Relaxed structures from a DFT study of Pt(MeCp)Me3 adsorbed on Si(100)-(2×1), with one Cl on each dimer atom

They can include metastable forms and reference structures, such as a clean host or a free molecule. Learned potentials proposed many of the starting structures, and made any amorphous part.

A slab (C9Cl8H32PtSi56), relaxed in r2SCAN+rVV10 with the first 32 atoms held:
106
Lattice="10.8715 0 0 0 10.8715 0 0 0 32" pbc="T T F"
H 0.805 0.805 5.004
H 6.24 0.804 5
H 1.913 1.913 5.004
H 7.35 1.914 5
H 3.523 3.523 5.004
H 8.958 3.522 5
H 4.63 4.63 5.004
H 10.068 4.632 5
H 0.804 6.24 5
H 6.241 6.241 5.004
H 7.348 7.348 5.004
H 1.914 7.35 5
H 3.522 8.958 5
H 8.959 8.959 5.004
H 4.632 10.068 5
H 10.066 10.066 5.004
Si 0 0 5.927
Si 5.436 0 5.927
Si 2.718 2.718 5.927
Si 8.154 2.718 5.927
Si 0 5.436 5.927
Si 5.436 5.436 5.927
Si 2.718 8.154 5.927
Si 8.154 8.154 5.927
Si 4.077 1.359 7.286
Si 9.513 1.359 7.286
Si 1.359 4.077 7.286
Si 6.795 4.077 7.286
Si 4.077 6.795 7.286
Si 9.513 6.795 7.286
Si 1.359 9.513 7.286
Si 6.795 9.513 7.286
Si 8.133 0.022 8.643
Si 5.458 2.696 8.641
Si 10.851 2.739 8.644
Si 8.176 5.415 8.642
Si 2.697 5.457 8.643
Si 0.023 8.131 8.641
Si 5.415 8.176 8.644
Si 2.741 10.85 8.643
Si 1.361 1.357 9.924
Si 4.08 4.077 9.922
Si 6.796 6.795 9.923
Si 9.514 9.51 9.919
Si 6.793 1.359 10.076
Si 9.512 4.077 10.076
Si 1.36 6.796 10.076
Si 4.078 9.514 10.079
Si 2.723 2.716 11.243
Si 5.439 5.434 11.245
Si 8.155 8.155 11.245
Si 0.003 10.864 11.241
Si 5.437 0.001 11.477
Si 8.151 2.719 11.472
Si -0.001 5.439 11.47
Si 2.718 8.155 11.474
Si 9.575 1.287 12.71
Si 4.014 1.426 12.731
Si 1.425 4.014 12.714
Si 6.729 4.142 12.731
Si 4.146 6.731 12.72
Si 9.449 6.863 12.725
Si 6.863 9.449 12.728
Si 1.294 9.576 12.732
Si 2.211 0.508 13.937
Si 0.499 2.213 13.911
Si 4.93 3.226 13.947
Si 3.219 4.936 13.928
Si 7.654 5.942 13.939
Si 5.941 7.651 13.938
Si 10.367 8.657 13.947
Si 8.659 10.371 13.943
Cl 10.843 2.701 15.838
Cl 2.679 0.044 15.889
Cl 8.169 0.015 15.873
Cl 5.421 2.752 15.889
Cl 8.158 5.447 15.874
Cl 2.709 5.454 15.858
Cl 5.442 8.15 15.873
Cl 10.854 8.153 15.884
H 8.376 2.792 17.324
H 0.114 5.05 17.338
H 2.054 3.124 17.876
H 0.223 1.41 18.41
C 8.067 2.895 18.365
H 7.351 3.716 18.45
C 0.039 4.991 18.412
H 7.582 1.971 18.683
H 9.494 0.763 18.827
C 2.163 3.552 18.872
H 3.038 4.208 18.853
H 9.089 6.224 18.859
C 10.316 1.39 19.175
C 9.914 5.629 19.222
C 0.948 4.317 19.276
Pt 9.707 3.323 19.54
H 2.369 2.743 19.574
H 10.721 0.964 20.095
C 0.503 4.523 20.617
C 10.204 5.346 20.575
H 8.311 1.462 20.824
C 8.579 2.493 21.05
H 7.668 3.078 21.184
H 9.63 5.676 21.428
H 0.993 4.154 21.505
H 9.167 2.515 21.969

A slab (C9Cl8H32PtSi56), relaxed in r2SCAN+rVV10 with the first 32 atoms held:
106
Lattice="10.8715 0 0 0 10.8715 0 0 0 32" pbc="T T F"
H 0.805 0.805 5.004
H 6.24 0.804 5
H 1.913 1.913 5.004
H 7.35 1.914 5
H 3.523 3.523 5.004
H 8.958 3.522 5
H 4.63 4.63 5.004
H 10.068 4.632 5
H 0.804 6.24 5
H 6.241 6.241 5.004
H 7.348 7.348 5.004
H 1.914 7.35 5
H 3.522 8.958 5
H 8.959 8.959 5.004
H 4.632 10.068 5
H 10.066 10.066 5.004
Si 0 0 5.927
Si 5.436 0 5.927
Si 2.718 2.718 5.927
Si 8.154 2.718 5.927
Si 0 5.436 5.927
Si 5.436 5.436 5.927
Si 2.718 8.154 5.927
Si 8.154 8.154 5.927
Si 4.077 1.359 7.286
Si 9.513 1.359 7.286
Si 1.359 4.077 7.286
Si 6.795 4.077 7.286
Si 4.077 6.795 7.286
Si 9.513 6.795 7.286
Si 1.359 9.513 7.286
Si 6.795 9.513 7.286
Si 8.133 0.021 8.643
Si 5.458 2.696 8.643
Si 10.85 2.74 8.641
Si 8.176 5.414 8.643
Si 2.696 5.459 8.642
Si 0.021 8.133 8.644
Si 5.414 8.176 8.641
Si 2.74 10.85 8.643
Si 1.356 1.358 9.92
Si 4.076 4.078 9.921
Si 6.796 6.798 9.921
Si 9.513 9.513 9.926
Si 6.796 1.358 10.077
Si 9.514 4.077 10.076
Si 1.359 6.795 10.078
Si 4.077 9.511 10.076
Si 0.001 0.001 11.249
Si 2.713 2.719 11.239
Si 5.436 5.439 11.239
Si 8.152 8.155 11.248
Si 8.158 2.716 11.472
Si 0 5.436 11.475
Si 2.718 8.155 11.476
Si 5.437 10.868 11.471
Si 9.58 1.294 12.731
Si 4.007 1.421 12.711
Si 1.424 4.01 12.725
Si 6.733 4.145 12.713
Si 4.144 6.73 12.724
Si 9.448 6.861 12.727
Si 6.86 9.448 12.731
Si 1.296 9.579 12.731
Si 2.219 0.507 13.942
Si 0.505 2.216 13.945
Si 4.937 3.214 13.913
Si 3.228 4.927 13.93
Si 7.649 5.939 13.935
Si 5.94 7.648 13.942
Si 10.368 8.658 13.941
Si 8.656 10.37 13.946
Cl 5.457 2.686 15.833
Cl 2.732 0.025 15.877
Cl 0.006 2.709 15.88
Cl 2.743 5.418 15.872
Cl 8.13 5.431 15.872
Cl 5.452 8.122 15.886
Cl 10.867 8.157 15.876
Cl 8.16 10.869 15.879
H 7.962 2.811 17.314
H 5.394 5.071 17.504
H 3.44 3.166 17.996
C 8.302 2.864 18.349
H 5.261 1.41 18.383
H 9.022 3.68 18.452
H 8.796 1.927 18.608
C 5.492 4.969 18.573
H 6.865 0.724 18.724
C 3.357 3.548 19.014
H 2.495 4.22 19.044
H 7.343 6.151 19.029
C 6.059 1.338 19.126
C 4.593 4.271 19.428
C 6.518 5.553 19.386
Pt 6.699 3.24 19.59
H 3.149 2.71 19.68
H 5.667 0.861 20.027
H 8.1 1.292 20.735
C 6.257 5.211 20.732
C 5.074 4.405 20.765
C 7.852 2.314 21.023
H 8.775 2.878 21.165
H 4.6 4.002 21.647
H 6.855 5.493 21.585
H 7.288 2.293 21.957

A slab (C9Cl8H32PtSi56), relaxed in r2SCAN+rVV10 with the first 32 atoms held:
106
Lattice="10.8715 0 0 0 10.8715 0 0 0 32" pbc="T T F"
H 0.805 0.805 5.004
H 6.24 0.804 5
H 1.913 1.913 5.004
H 7.35 1.914 5
H 3.523 3.523 5.004
H 8.958 3.522 5
H 4.63 4.63 5.004
H 10.068 4.632 5
H 0.804 6.24 5
H 6.241 6.241 5.004
H 7.348 7.348 5.004
H 1.914 7.35 5
H 3.522 8.958 5
H 8.959 8.959 5.004
H 4.632 10.068 5
H 10.066 10.066 5.004
Si 0 0 5.927
Si 5.436 0 5.927
Si 2.718 2.718 5.927
Si 8.154 2.718 5.927
Si 0 5.436 5.927
Si 5.436 5.436 5.927
Si 2.718 8.154 5.927
Si 8.154 8.154 5.927
Si 4.077 1.359 7.286
Si 9.513 1.359 7.286
Si 1.359 4.077 7.286
Si 6.795 4.077 7.286
Si 4.077 6.795 7.286
Si 9.513 6.795 7.286
Si 1.359 9.513 7.286
Si 6.795 9.513 7.286
Si 8.133 0.022 8.642
Si 5.457 2.697 8.644
Si 10.849 2.74 8.641
Si 8.176 5.415 8.644
Si 2.696 5.458 8.642
Si 0.022 8.132 8.645
Si 5.414 8.176 8.641
Si 2.739 10.85 8.643
Si 1.355 1.359 9.92
Si 4.075 4.079 9.922
Si 6.795 6.798 9.921
Si 9.512 9.514 9.924
Si 6.797 1.358 10.076
Si 9.516 4.077 10.077
Si 1.36 6.794 10.079
Si 4.077 9.51 10.076
Si 10.87 0.002 11.247
Si 2.711 2.721 11.24
Si 5.435 5.441 11.241
Si 8.152 8.156 11.247
Si 8.159 2.716 11.471
Si 0.002 5.435 11.477
Si 2.719 8.153 11.476
Si 5.438 10.867 11.469
Si 9.581 1.295 12.732
Si 4.006 1.419 12.706
Si 1.425 4.011 12.733
Si 6.735 4.145 12.711
Si 4.144 6.73 12.73
Si 9.448 6.862 12.725
Si 6.86 9.448 12.732
Si 1.294 9.579 12.725
Si 2.221 0.501 13.937
Si 0.508 2.211 13.949
Si 4.938 3.212 13.905
Si 3.232 4.925 13.939
Si 7.651 5.938 13.932
Si 5.941 7.65 13.945
Si 10.369 8.658 13.94
Si 8.658 10.37 13.946
Cl 5.439 2.677 15.826
Cl 2.738 -0.001 15.862
Cl 0.022 2.698 15.89
Cl 2.773 5.395 15.892
Cl 8.147 5.434 15.869
Cl 5.459 8.136 15.887
Cl 0.001 8.154 15.873
Cl 8.161 10.866 15.883
H 7.747 2.854 17.539
H 3.176 2.736 17.594
H 5.801 4.799 17.785
H 5.943 0.958 18.028
H 4.348 0.302 18.447
C 7.996 2.982 18.593
H 8.896 3.601 18.645
C 2.993 2.544 18.652
C 5.233 0.8 18.843
H 2.512 1.571 18.758
C 5.886 4.492 18.815
H 8.244 2.005 19.009
H 2.325 3.311 19.051
C 6.881 3.625 19.346
H 5.692 0.159 19.598
Pt 4.776 2.623 19.685
H 4.204 5.592 19.813
C 5.046 4.923 19.895
H 3.389 0.58 20.667
C 6.646 3.502 20.75
C 3.772 1.506 21.094
C 5.52 4.32 21.083
H 7.245 2.927 21.439
H 2.938 2.088 21.488
H 4.466 1.266 21.901
H 5.091 4.434 22.066
